Relaxed surfaces of AlC4V4 (I4/m)

Miller indices refer to the conventional cell with roughly a = 6.5 Å, c = 4.1 Å. A slab's termination, or an adsorbate's site, needn't be the most stable one. Unless it was free, the lattice is the bulk crystal's, which may come from another functional.

A (130) slab (5 Al, 20 C and 20 V atoms), relaxed in PBEsol:
45
Lattice="4.0728 0 0 2.0364 10.3746 0 0 0 23.1714" pbc="T T F"
C 2.036 6.274 7.294
C 2.036 10.359 7.319
C 2.036 2.092 7.371
C 4.073 4.136 7.398
V 4.073 2.098 7.499
V 4.073 6.078 7.526
Al 2.036 8.313 7.473
V 2.036 0.17 7.574
V 2.036 4.124 7.598
V 2.036 6.271 9.39
Al 2.036 2.083 9.498
C 2.036 4.165 9.511
C 4.073 6.234 9.511
V 2.036 10.214 9.507
C 4.073 10.367 9.487
V 4.073 4.282 9.559
C 2.036 8.28 9.552
V 4.073 8.255 9.685
V 2.036 0.056 11.421
V 2.036 3.994 11.523
C 4.073 0.016 11.587
C 2.036 2.059 11.585
C 4.073 4.134 11.551
Al 4.073 6.225 11.586
C 4.073 8.316 11.62
V 2.036 8.455 11.648
V 4.073 2.019 11.75
V 4.073 4.194 13.486
C 2.036 4.169 13.619
V 4.073 8.168 13.613
C 4.073 2.083 13.684
V 2.036 2.235 13.664
C 4.073 6.216 13.66
C 2.036 8.284 13.661
Al 2.036 10.367 13.673
V 2.036 6.179 13.781
V 4.073 1.905 15.598
V 4.073 6.371 15.645
V 2.036 8.325 15.574
Al 2.036 4.137 15.699
V 4.073 10.352 15.672
C 4.073 8.313 15.773
C 2.036 10.358 15.8
C 2.036 2.09 15.852
C 2.036 6.175 15.877

A (001) slab (6 Al, 24 C and 24 V atoms), relaxed in PBEsol:
54
Lattice="6.5614 0 0 0 6.5614 0 0 0 24.7419" pbc="T T F"
C 2.003 0.714 7.182
C 5.848 2.003 7.182
C 0.714 4.558 7.182
C 4.558 5.848 7.182
Al 0 0 7.322
V 4.037 1.155 7.402
V 1.155 2.524 7.402
V 5.407 4.037 7.402
V 2.524 5.407 7.402
Al 3.281 3.281 9.182
V 2.08 0.722 9.345
C 3.968 1.301 9.316
V 5.839 2.08 9.345
C 1.301 2.593 9.316
C 5.26 3.968 9.316
V 0.722 4.481 9.345
C 2.593 5.26 9.316
V 4.481 5.839 9.345
V 4.024 1.183 11.332
V 1.183 2.537 11.332
V 5.378 4.024 11.332
V 2.537 5.378 11.332
Al 0 0 11.372
C 1.981 0.673 11.359
C 5.889 1.981 11.359
C 0.673 4.58 11.359
C 4.58 5.889 11.359
V 2.098 0.744 13.41
C 3.954 1.299 13.383
V 5.818 2.098 13.41
C 1.299 2.608 13.383
Al 3.281 3.281 13.37
C 5.262 3.954 13.383
V 0.744 4.464 13.41
C 2.608 5.262 13.383
V 4.464 5.818 13.41
C 1.979 0.688 15.426
V 4.003 1.2 15.397
C 5.874 1.979 15.426
V 1.2 2.559 15.397
V 5.361 4.003 15.397
C 0.688 4.582 15.426
V 2.559 5.361 15.397
C 4.582 5.874 15.426
Al 0 0 15.56
V 2.126 0.757 17.34
V 5.805 2.126 17.34
V 0.757 4.435 17.34
V 4.435 5.805 17.34
Al 3.281 3.281 17.42
C 3.994 1.278 17.56
C 1.278 2.567 17.56
C 5.284 3.994 17.56
C 2.567 5.284 17.56

A (100) slab (8 Al, 32 C and 32 V atoms), relaxed in PBEsol:
72
Lattice="4.0728 0 0 0 13.1229 0 0 0 27.6829" pbc="T T F"
Al 0 0.054 7.37
C 0 1.985 7.894
C 0 8.726 7.935
V 2.036 8.8 8.138
V 2.036 2.062 8.171
V 0 10.645 8.548
C 2.036 10.603 8.55
C 2.036 3.927 8.556
V 0 3.892 8.674
C 0 5.817 9.176
C 0 12.475 9.315
V 2.036 5.741 9.384
V 2.036 12.41 9.414
V 0 7.668 9.682
C 2.036 7.872 9.809
V 0 1.186 9.907
C 2.036 1.323 9.94
Al 2.036 3.284 10.581
Al 2.036 9.87 10.552
C 2.036 5.266 11.233
V 0 5.378 11.317
C 2.036 11.83 11.27
V 0 11.927 11.339
V 2.036 7.328 11.679
V 2.036 0.738 11.79
C 0 7.256 11.808
C 0 0.666 11.913
C 2.036 2.61 12.542
C 2.036 9.177 12.501
V 0 9.102 12.639
V 0 2.529 12.68
V 2.036 4.456 13.09
V 2.036 11.02 13.121
C 0 4.597 13.159
C 0 11.152 13.2
Al 0 6.573 13.806
Al 0 13.111 13.877
C 0 1.964 14.524
C 0 8.532 14.483
V 2.036 2.105 14.592
V 2.036 8.664 14.562
V 0 4.033 15.003
V 0 10.583 15.044
C 2.036 3.951 15.141
C 2.036 10.507 15.182
C 0 5.895 15.77
V 2.036 5.824 15.893
C 0 12.429 15.874
V 2.036 12.357 16.004
V 0 7.757 16.344
V 0 1.184 16.366
C 2.036 1.296 16.45
C 2.036 7.855 16.413
Al 2.036 3.277 17.101
Al 2.036 9.814 17.131
C 2.036 5.239 17.743
V 0 5.375 17.776
C 2.036 11.812 17.874
V 0 12.016 18.001
V 2.036 0.821 18.298
V 2.036 7.275 18.269
C 0 7.21 18.368
C 0 0.744 18.506
V 0 2.669 19.009
C 2.036 2.634 19.127
V 0 9.039 19.135
C 2.036 9.081 19.133
V 2.036 4.5 19.511
V 2.036 10.884 19.545
C 0 10.958 19.748
C 0 4.576 19.789
Al 0 6.507 20.313

A (110) slab (6 Al, 24 C and 24 V atoms), relaxed in PBEsol:
54
Lattice="4.0728 0 0 0 9.2793 0 0 0 28.4789" pbc="T T F"
Al 0 9.202 7.338
C 2.036 2.627 8.112
C 0 7.389 8.16
V 0 2.538 8.294
V 2.036 7.355 8.409
C 2.036 5.607 9.122
C 0 0.888 9.187
V 2.036 0.938 9.309
V 0 5.642 9.287
V 2.036 3.695 9.763
C 0 3.708 9.93
V 0 8.338 10.013
C 2.036 8.344 10.108
C 2.036 1.906 10.987
V 0 2.037 10.966
C 0 6.478 11.006
V 2.036 6.623 11.017
Al 2.036 0.005 11.924
Al 0 4.62 11.876
C 0 2.787 12.828
V 2.036 2.639 12.88
V 0 7.256 12.891
C 2.036 7.399 12.853
C 2.036 0.925 13.776
C 0 5.545 13.788
V 0 0.961 13.93
V 2.036 5.588 13.936
V 0 3.678 14.549
V 2.036 8.331 14.543
C 2.036 3.714 14.703
C 0 8.374 14.691
V 2.036 2.001 15.599
C 2.036 6.52 15.626
V 0 6.663 15.588
C 0 1.853 15.651
Al 0 0.019 16.603
Al 2.036 4.634 16.555
V 0 2.602 17.513
C 2.036 2.733 17.492
V 2.036 7.296 17.462
C 0 7.441 17.473
C 2.036 5.575 18.371
C 0 0.931 18.549
V 0 5.581 18.466
V 2.036 0.945 18.716
V 2.036 3.702 19.17
V 0 8.277 19.192
C 0 3.751 19.292
C 2.036 8.312 19.356
V 2.036 6.564 20.07
V 0 2.102 20.185
C 0 6.529 20.319
C 2.036 2.012 20.367
Al 0 4.717 21.141
